Relaxed structures: Cc Ga2Se3(010) on P-4m2 AlInP2(100) [zincblende (110)]

1 cell of Ga2Se3(010) on 2 of AlInP2(100), with [001] along [011]; the film is strained by +5.0% and +2.9% in the plane and −1.9% along its normal. The learned potential PET-MAD placed the film on the substrate, for up to three pairs of terminations. DFT then relaxed up to 6 Å on each side of the interface, with the rest of the substrate held and the rest of the film rigid, and the same atoms of each slab alone.

The interface (10 Al, 16 Ga, 10 In, 20 P and 24 Se atoms), relaxed in r2SCAN+rVV10:
80
Lattice="3.9996 5.688 0 -3.9996 5.688 0 0 0 56" pbc="T T F"
P -2.005 3.937 7.443
P 1.995 3.938 7.443
In -0.006 5.266 8.026
In -0.006 10.954 8.026
Al -1.999 8.508 9.532
Al 2.001 8.508 9.532
P 0 1.528 9.581
P 0 7.216 9.581
P -1.999 4.105 11.574
P 2.001 4.105 11.574
In 0.002 5.67 11.622
In 0.002 11.358 11.622
P 0 1.55 13.589
Al -2 2.844 13.589
Al 2 2.844 13.589
P 0 7.238 13.589
In 0 0 15.589
P -2 4.138 15.589
P 2 4.138 15.589
In 0 5.688 15.589
P 0 1.55 17.589
Al -2 2.844 17.589
Al 2 2.844 17.589
P 0 7.238 17.589
In 0 0 19.589
P -2 4.138 19.589
P 2 4.138 19.589
In 0 5.688 19.589
P -0.002 1.534 21.607
Al -1.994 2.838 21.575
Al 1.99 2.84 21.581
P -0.002 7.234 21.599
P -2.032 4.146 23.559
P 2.026 4.149 23.573
In -0.005 5.657 23.579
In -0.001 0.07 23.695
Al -1.871 2.762 25.47
Al 1.864 2.76 25.483
P -0.003 7.246 25.61
P -0.006 1.419 25.813
Se -2.072 4.372 27.38
Se 2.043 4.366 27.437
Ga -0.024 5.749 27.386
Se -0.046 1.43 29.274
Ga 1.977 2.859 29.33
Ga -2.037 2.979 29.366
Se -0.007 7.112 29.473
Ga -3.876 5.629 31.229
Se -1.922 4.334 31.29
Se 1.958 4.341 31.288
Se -0.067 1.516 33.118
Se 0.066 7.176 33.149
Ga -1.901 8.47 33.211
Se -2.057 4.284 34.981
Ga -0.059 5.777 35.036
Ga -0.06 0.095 35.123
Se 1.947 4.281 35.179
Ga -1.902 2.782 36.95
Se 0.066 1.491 37.013
Se -0.067 7.199 37.039
Se -2.066 4.359 38.838
Se 2.066 4.332 38.869
Ga 0.099 5.626 38.931
Se -0.057 1.44 40.701
Ga -2.06 2.939 40.843
Ga 1.941 2.933 40.757
Se -0.052 7.125 40.9
Se -1.934 4.335 42.733
Ga -3.902 5.626 42.67
Se 1.933 4.355 42.76
Se -0.067 1.523 44.551
Se 0.029 7.15 44.565
Ga -1.899 8.491 44.678
Se -2.073 4.363 46.437
Ga 3.905 5.775 46.544
Ga -0.065 5.867 46.545
Se 1.925 4.306 46.641
Ga 1.893 8.153 47.923
Se -0.008 1.57 48.389
Se -0.09 7.141 48.561

The strained slab of Cc Ga2Se3(010) alone (16 Ga and 24 Se atoms), relaxed in r2SCAN+rVV10:
40
Lattice="3.9996 5.688 0 -3.9996 5.688 0 0 0 34.56" pbc="T T F"
Se -2.099 4.29 6.661
Se 1.978 4.397 6.823
Ga -0.115 5.299 7.294
Se -0.089 1.455 8.584
Ga 1.897 2.92 8.672
Ga -2.075 3.016 8.677
Se -0.081 7.194 8.78
Ga -3.911 5.634 10.543
Se -1.98 4.298 10.657
Se 1.917 4.352 10.665
Se -0.083 1.505 12.456
Se 0.049 7.166 12.487
Ga -1.918 8.459 12.548
Se -2.074 4.273 14.319
Ga -0.076 5.766 14.374
Se 1.93 4.271 14.517
Ga 3.922 5.772 14.461
Ga -1.919 2.771 16.288
Se 0.049 1.48 16.351
Se -0.083 7.189 16.377
Se -2.083 4.349 18.176
Se 2.049 4.322 18.207
Ga 0.082 5.615 18.269
Se -0.074 1.429 20.039
Ga 1.924 2.922 20.095
Se -0.069 7.115 20.238
Ga 1.923 8.616 20.181
Ga -3.919 5.615 22.008
Se -1.95 4.324 22.071
Se 1.916 4.345 22.097
Se -0.084 1.512 23.889
Se 0.012 7.139 23.903
Ga -1.916 8.48 24.015
Se -2.09 4.352 25.775
Ga 3.888 5.764 25.882
Ga -0.082 5.856 25.883
Se 1.908 4.295 25.979
Ga 1.876 8.143 27.261
Se -0.025 1.559 27.727
Se -0.106 7.13 27.899

The interface (10 Al, 16 Ga, 10 In, 20 P and 24 Se atoms), relaxed in r2SCAN+rVV10:
80
Lattice="3.9996 5.688 0 -3.9996 5.688 0 0 0 56" pbc="T T F"
P -0.003 1.447 7.326
P -0.003 7.135 7.326
Al -2.002 8.162 8
Al 1.998 8.162 8
In 0.002 0.021 9.451
In 0.002 5.709 9.451
P -2 4.163 9.618
P 2 4.163 9.618
P 0.001 1.526 11.537
P 0.001 7.214 11.537
Al -1.999 8.517 11.595
Al 2.001 8.517 11.595
In 0 0 13.567
P -2 4.138 13.567
P 2 4.138 13.567
In 0 5.688 13.567
P 0 1.55 15.566
Al -2 2.844 15.566
Al 2 2.844 15.566
P 0 7.238 15.566
In 0 0 17.566
P -2 4.138 17.566
P 2 4.138 17.566
In 0 5.688 17.566
P 0 1.55 19.566
Al -2 2.844 19.566
Al 2 2.844 19.566
P 0 7.238 19.566
P -2 4.142 21.566
P 2 4.131 21.564
In 0.007 5.688 21.565
In 3.993 5.691 21.57
Al 1.999 8.498 23.538
P 0.016 1.553 23.587
Al 2.003 2.904 23.615
P -0.015 7.239 23.575
P -1.997 4.157 25.52
In 0.134 5.561 25.455
In 3.87 5.56 25.466
P 2 3.958 25.706
Ga 1.984 8.534 27.451
Se 0.062 1.539 27.625
Se -0.075 7.224 27.577
Se 1.971 4.255 29.386
Se -1.997 4.265 29.505
Ga 3.982 5.692 29.469
Ga -0.008 5.804 29.519
Ga -1.858 8.441 31.349
Se -0.029 1.476 31.427
Se 0.079 7.13 31.461
Se 1.959 4.33 33.238
Se -1.909 4.303 33.269
Ga -3.875 5.596 33.331
Se -0.032 7.098 35.101
Ga -2.033 2.903 35.156
Ga 1.965 2.909 35.243
Se -0.027 1.408 35.299
Se 2.091 4.305 37.133
Ga 0.123 5.597 37.07
Se -2.041 4.326 37.159
Se 0.091 1.459 38.989
Se -0.041 7.174 38.958
Ga -1.875 2.752 39.051
Se 1.968 4.254 40.821
Ga -0.033 0.059 40.877
Se -2.027 4.252 41.02
Ga -0.035 5.753 40.963
Ga -1.877 8.441 42.79
Se -0.041 1.482 42.88
Se 0.092 7.149 42.853
Se -1.946 4.277 44.685
Se 1.958 4.337 44.671
Ga -3.874 5.617 44.798
Se -0.048 7.177 46.557
Ga 1.93 2.902 46.664
Ga -2.04 2.994 46.665
Se -0.049 1.432 46.761
Ga -0.082 5.28 48.043
Se 2.017 4.384 48.509
Se -2.064 4.267 48.681
